Relaxed structures: P42/mnm TiO2(100) on I-42d CuPN2(101)

3 cells of TiO2(100) on 2 of CuPN2(101), with [010] along [010]; the film is strained by −0.1% and −3.0% in the plane and +2.0% along its normal. The learned potential PET-MAD placed the film on the substrate, for up to three pairs of terminations. DFT then relaxed up to 6 Å on each side of the interface, with the rest of the substrate held and the rest of the film rigid, and the same atoms of each slab alone.

The interface (20 Cu, 40 N, 48 O, 20 P and 24 Ti atoms), relaxed in r2SCAN+rVV10:
152
Lattice="4.45 0 0 0 8.8651 0 0 0 51.84" pbc="T T F"
Cu 0.013 6.995 6.544
N 1.547 8.017 6.656
Cu 0.218 0.445 7.361
N 1.122 2.101 7.965
P 4.418 3.327 7.968
N 3.306 6.464 7.993
P 2.208 7.699 8.063
N 3.008 0.247 8.601
N 0.755 4.657 8.653
P 2.24 1.656 9.042
P 0.005 6.029 9.068
N 3.362 2.832 9.308
N 1.129 7.242 9.311
Cu 2.23 4.378 9.946
Cu 0.007 8.808 9.998
N 1.469 1.325 10.516
N 3.678 5.767 10.536
Cu 4.431 2.68 10.982
Cu 2.224 7.136 10.996
N 1.111 4.273 11.791
N 3.335 8.707 11.795
P 2.218 1.048 11.934
P 4.445 5.477 11.941
N 2.961 2.434 12.435
N 0.736 6.867 12.435
P 2.225 3.821 12.917
P 0 8.254 12.917
N 1.113 0.587 13.072
N 3.337 5.02 13.072
Cu 0 2.164 13.879
Cu 2.225 6.596 13.879
N 1.489 3.551 14.36
N 3.714 7.983 14.36
Cu 2.225 0.506 14.841
Cu 0 4.938 14.841
N 3.337 2.082 15.648
N 1.113 6.515 15.648
P 2.225 3.28 15.803
P 0 7.713 15.803
N 0.736 0.235 16.284
N 2.961 4.668 16.284
P 0 1.623 16.765
P 2.225 6.055 16.765
N 1.113 2.821 16.921
N 3.337 7.253 16.921
Cu 0 4.397 17.727
Cu 2.225 8.83 17.727
N 3.714 1.352 18.209
N 1.489 5.785 18.209
Cu 2.225 2.74 18.69
Cu 0 7.172 18.69
N 3.337 4.316 19.497
N 1.113 8.749 19.497
P 0 1.082 19.652
P 2.225 5.514 19.652
N 0.736 2.469 20.133
N 2.961 6.902 20.133
P 4.443 3.861 20.626
P 2.22 8.285 20.629
N 3.342 0.627 20.791
N 1.112 5.056 20.779
Cu 2.191 2.225 21.567
Cu 0.01 6.632 21.589
N 3.689 3.569 22.055
N 1.478 8.024 22.055
Cu 4.424 0.545 22.589
Cu 2.229 4.975 22.586
N 1.098 2.099 23.293
N 3.358 6.555 23.294
P 0.008 3.336 23.522
P 2.215 7.738 23.527
N 2.953 0.27 23.99
N 0.759 4.697 23.958
P 2.237 1.671 24.478
P 0.007 6.083 24.474
N 3.352 2.854 24.613
N 1.121 7.256 24.588
Cu 2.459 4.064 25.837
N 3.733 5.763 25.886
Cu 2.321 6.862 26.272
O 0.754 1.405 27.147
O 1.089 4.265 27.168
O 0.948 7.434 27.317
Ti 0.032 5.836 27.751
Ti 0.209 0.004 28.25
Ti 0.286 2.892 28.156
O 3.542 4.385 28.72
O 3.48 7.365 28.795
O 3.523 1.464 28.911
O 1.373 5.849 29.506
O 1.375 0.006 29.62
O 1.394 2.891 29.586
Ti 2.349 4.455 30.303
Ti 2.351 7.288 30.305
Ti 2.487 1.446 30.501
O 3.318 2.953 31.24
O 3.294 5.864 31.189
O 3.314 8.801 31.243
O 1.079 4.399 31.845
O 1.085 1.445 31.878
O 1.068 7.342 31.854
Ti 0.171 2.914 32.719
Ti 0.171 5.869 32.719
Ti 0.171 8.824 32.719
O 3.725 1.44 33.613
O 3.725 4.395 33.613
O 3.725 7.35 33.613
O 1.502 2.922 34.166
O 1.502 5.877 34.166
O 1.502 8.832 34.166
Ti 2.396 1.439 35.058
Ti 2.396 4.394 35.058
Ti 2.396 7.349 35.058
O 3.29 2.914 35.954
O 3.29 5.869 35.954
O 3.29 8.824 35.954
O 1.063 1.433 36.504
O 1.063 4.388 36.504
O 1.063 7.344 36.504
Ti 0.171 2.914 37.398
Ti 0.171 5.869 37.398
Ti 0.171 8.824 37.398
O 3.725 1.44 38.292
O 3.725 4.395 38.292
O 3.725 7.35 38.292
O 1.502 2.922 38.845
O 1.502 5.877 38.845
O 1.502 8.832 38.845
Ti 2.396 1.439 39.737
Ti 2.396 4.394 39.737
Ti 2.396 7.349 39.737
O 3.256 2.92 40.627
O 3.256 5.875 40.627
O 3.256 8.83 40.627
O 1.038 1.442 41.22
O 1.038 4.397 41.22
O 1.038 7.353 41.22
Ti 0.203 2.92 42.096
Ti 0.203 5.875 42.096
Ti 0.203 8.83 42.096
O 3.603 1.441 42.94
O 3.603 4.396 42.94
O 3.603 7.351 42.94
O 1.28 2.921 43.606
O 1.28 5.876 43.606
O 1.28 8.831 43.606
Ti 2.476 1.436 44.374
Ti 2.476 4.391 44.374
Ti 2.476 7.346 44.374
O 3.012 2.917 45.331
O 3.012 5.872 45.331
O 3.012 8.827 45.331

The strained slab of P42/mnm TiO2(100) alone (48 O and 24 Ti atoms), relaxed in r2SCAN+rVV10:
72
Lattice="4.45 0 0 0 8.8651 0 0 0 32" pbc="T T F"
O 0.781 1.434 6.9
O 0.78 4.389 6.899
O 0.78 7.344 6.899
Ti 0.243 2.911 7.855
Ti 0.243 5.866 7.855
Ti 0.243 8.821 7.855
O 3.501 1.434 8.624
O 3.501 4.389 8.624
O 3.501 7.344 8.624
O 1.367 2.911 9.301
O 1.366 5.867 9.301
O 1.366 8.822 9.301
Ti 2.415 1.436 10.133
Ti 2.415 4.391 10.133
Ti 2.415 7.346 10.132
O 3.268 2.912 11.007
O 3.268 5.867 11.007
O 3.268 8.822 11.007
O 1.041 1.434 11.613
O 1.041 4.389 11.613
O 1.041 7.344 11.613
Ti 0.163 2.908 12.491
Ti 0.163 5.863 12.491
Ti 0.163 8.818 12.491
O 3.717 1.434 13.384
O 3.717 4.389 13.384
O 3.717 7.344 13.384
O 1.495 2.915 13.937
O 1.495 5.87 13.937
O 1.495 8.825 13.937
Ti 2.389 1.432 14.83
Ti 2.389 4.387 14.83
Ti 2.389 7.342 14.83
O 3.283 2.907 15.725
O 3.283 5.862 15.725
O 3.283 8.817 15.725
O 1.056 1.427 16.276
O 1.056 4.382 16.276
O 1.056 7.337 16.276
Ti 0.163 2.908 17.17
Ti 0.163 5.863 17.17
Ti 0.163 8.818 17.17
O 3.717 1.434 18.064
O 3.717 4.389 18.064
O 3.717 7.344 18.064
O 1.495 2.915 18.616
O 1.495 5.87 18.616
O 1.495 8.825 18.616
Ti 2.389 1.432 19.509
Ti 2.389 4.387 19.509
Ti 2.389 7.342 19.509
O 3.249 2.913 20.399
O 3.249 5.868 20.399
O 3.249 8.823 20.399
O 1.03 1.436 20.991
O 1.03 4.391 20.991
O 1.03 7.346 20.991
Ti 0.196 2.913 21.867
Ti 0.196 5.868 21.867
Ti 0.196 8.823 21.867
O 3.596 1.435 22.711
O 3.596 4.39 22.711
O 3.596 7.345 22.711
O 1.273 2.914 23.378
O 1.273 5.869 23.378
O 1.273 8.824 23.378
Ti 2.469 1.429 24.145
Ti 2.469 4.384 24.145
Ti 2.469 7.339 24.145
O 3.004 2.911 25.103
O 3.004 5.866 25.103
O 3.004 8.821 25.103
